Relaxed surfaces of Ca4Ir7Ge6 (Im-3m)

Miller indices refer to the conventional cell with roughly a = 8.4 Å. A slab's termination, or an adsorbate's site, needn't be the most stable one. Unless it was free, the lattice is the bulk crystal's, which may come from another functional.

A (411) slab (24 Ca, 36 Ge and 42 Ir atoms), relaxed in r2SCAN with the first 43 atoms held:
102
Lattice="11.7959 0 0 -5.898 12.5115 0 0 0 28.2288" pbc="T T F"
Ca 0 0.695 11.872
Ir 2.949 0.695 11.872
Ca 5.898 0.695 11.872
Ir 8.847 0.695 11.872
Ge 4.009 7.95 12.225
Ge 7.787 7.95 12.225
Ge 5.898 3.671 12.302
Ir -1.474 8.341 12.363
Ir 1.474 8.341 12.363
Ca 2.949 3.475 12.855
Ca 8.847 3.475 12.855
Ir 5.898 9.731 12.855
Ir -1.474 11.121 13.346
Ir 1.474 11.121 13.346
Ge 0 3.28 13.408
Ge -4.009 11.512 13.485
Ge 4.009 11.512 13.485
Ir -2.949 6.256 13.838
Ca 0 6.256 13.838
Ir 2.949 6.256 13.838
Ca 5.898 6.256 13.838
Ge 4.009 0.999 14.191
Ge 7.787 0.999 14.191
Ir 1.474 1.39 14.329
Ir 10.321 1.39 14.329
Ge 0 9.232 14.268
Ir 5.898 2.78 14.821
Ca -2.949 9.036 14.821
Ca 2.949 9.036 14.821
Ir -1.474 4.17 15.312
Ir 1.474 4.17 15.312
Ge 5.898 8.841 15.374
Ge 4.009 4.562 15.451
Ge 7.787 4.562 15.451
Ir -2.949 11.816 15.804
Ca 0 11.816 15.804
Ir 2.949 11.816 15.804
Ca 5.898 11.816 15.804
Ge 0 2.281 16.234
Ge -1.889 6.56 16.157
Ge 1.889 6.56 16.157
Ir 4.423 6.951 16.295
Ir 7.372 6.951 16.295
Ge 5.898 11.604 7.802
Ge -1.926 9.578 8.531
Ge 1.926 9.578 8.531
Ir -4.291 9.895 8.543
Ir 4.291 9.895 8.543
Ir 0 11.03 9.245
Ir 1.561 0.132 9.442
Ir 10.235 0.132 9.442
Ge 4.046 0.373 9.556
Ge 7.75 0.373 9.556
Ca 5.898 7.594 9.575
Ge 5.898 4.449 9.673
Ca 0 7.572 9.774
Ir -2.938 7.803 9.953
Ir 2.938 7.803 9.953
Ge 1.827 2.456 10.258
Ge 9.969 2.456 10.258
Ir 4.325 2.712 10.363
Ir 7.471 2.712 10.363
Ge 5.898 10.622 10.351
Ca -3.014 10.483 11.025
Ca 3.014 10.483 11.025
Ir 0 4.092 11.143
Ir 4.358 5.585 11.266
Ir 7.438 5.585 11.266
Ge -1.898 5.901 11.432
Ge 1.898 5.901 11.432
Ge 0 10.19 11.506
Ir 0 8.397 16.612
Ca 2.999 2.06 16.688
Ca 8.797 2.06 16.688
Ge 5.898 1.889 17.345
Ir -4.406 9.721 17.287
Ir 4.406 9.721 17.287
Ge -1.83 10.078 17.358
Ge 1.83 10.078 17.358
Ir 2.9 4.767 17.779
Ir 8.896 4.767 17.779
Ca 0 4.944 17.821
Ca 5.898 4.904 17.964
Ge -4.059 12.176 18.058
Ge 4.059 12.176 18.058
Ge 5.898 7.859 18.163
Ir -1.469 12.492 18.264
Ir 1.469 12.492 18.264
Ir 0 1.454 18.554
Ca -2.974 7.55 18.855
Ca 2.974 7.55 18.855
Ir 4.291 2.734 19.14
Ir 7.505 2.734 19.14
Ge 1.894 3.104 19.238
Ge 9.902 3.104 19.238
Ir -2.982 10.473 19.558
Ir 2.982 10.473 19.558
Ca 5.898 10.358 19.843
Ca 0 10.466 19.832
Ge 5.898 1.117 20.149
Ca 2.919 0.644 20.648
Ca 8.877 0.644 20.648

A (100) slab (12 Ca, 18 Ge and 21 Ir atoms), relaxed in r2SCAN:
51
Lattice="8.341 0 0 0 8.341 0 0 0 27.5315" pbc="T T F"
Ca 6.379 1.97 7.623
Ca 1.962 6.371 7.623
Ir 4.17 0 7.89
Ge 4.17 4.17 8.133
Ir 4.106 2.047 9.442
Ir 4.235 6.294 9.442
Ir 2.027 4.169 9.508
Ir 6.314 4.172 9.508
Ge 0.071 2.667 9.63
Ge 8.27 5.674 9.63
Ge 2.5 0.102 9.702
Ge 5.841 8.239 9.702
Ir 0 0 9.851
Ge 4.17 4.17 10.966
Ir 4.17 0 11.642
Ca 6.224 2.122 11.663
Ca 2.132 2.157 11.748
Ir 0 4.17 11.676
Ca 2.117 6.219 11.663
Ca 6.209 6.184 11.748
Ge 0 0 12.318
Ir 2.086 0 13.766
Ir 6.255 0 13.766
Ge 4.17 1.471 13.766
Ir 0 2.083 13.766
Ge 1.487 4.17 13.766
Ir 4.17 4.17 13.766
Ge 6.854 4.17 13.766
Ir 0 6.258 13.766
Ge 4.17 6.87 13.766
Ge 0 0 15.214
Ca 6.209 2.157 15.784
Ca 2.132 6.184 15.784
Ir 4.17 0 15.889
Ca 2.117 2.122 15.868
Ir 0 4.17 15.856
Ca 6.224 6.219 15.868
Ge 4.17 4.17 16.566
Ir 0 0 17.681
Ge 5.841 0.102 17.83
Ge 2.5 8.239 17.83
Ge 8.27 2.667 17.902
Ge 0.071 5.674 17.902
Ir 2.027 4.172 18.023
Ir 6.314 4.169 18.023
Ir 4.235 2.047 18.089
Ir 4.106 6.294 18.089
Ge 4.17 4.17 19.399
Ir 4.17 0 19.641
Ca 1.962 1.97 19.908
Ca 6.379 6.371 19.908
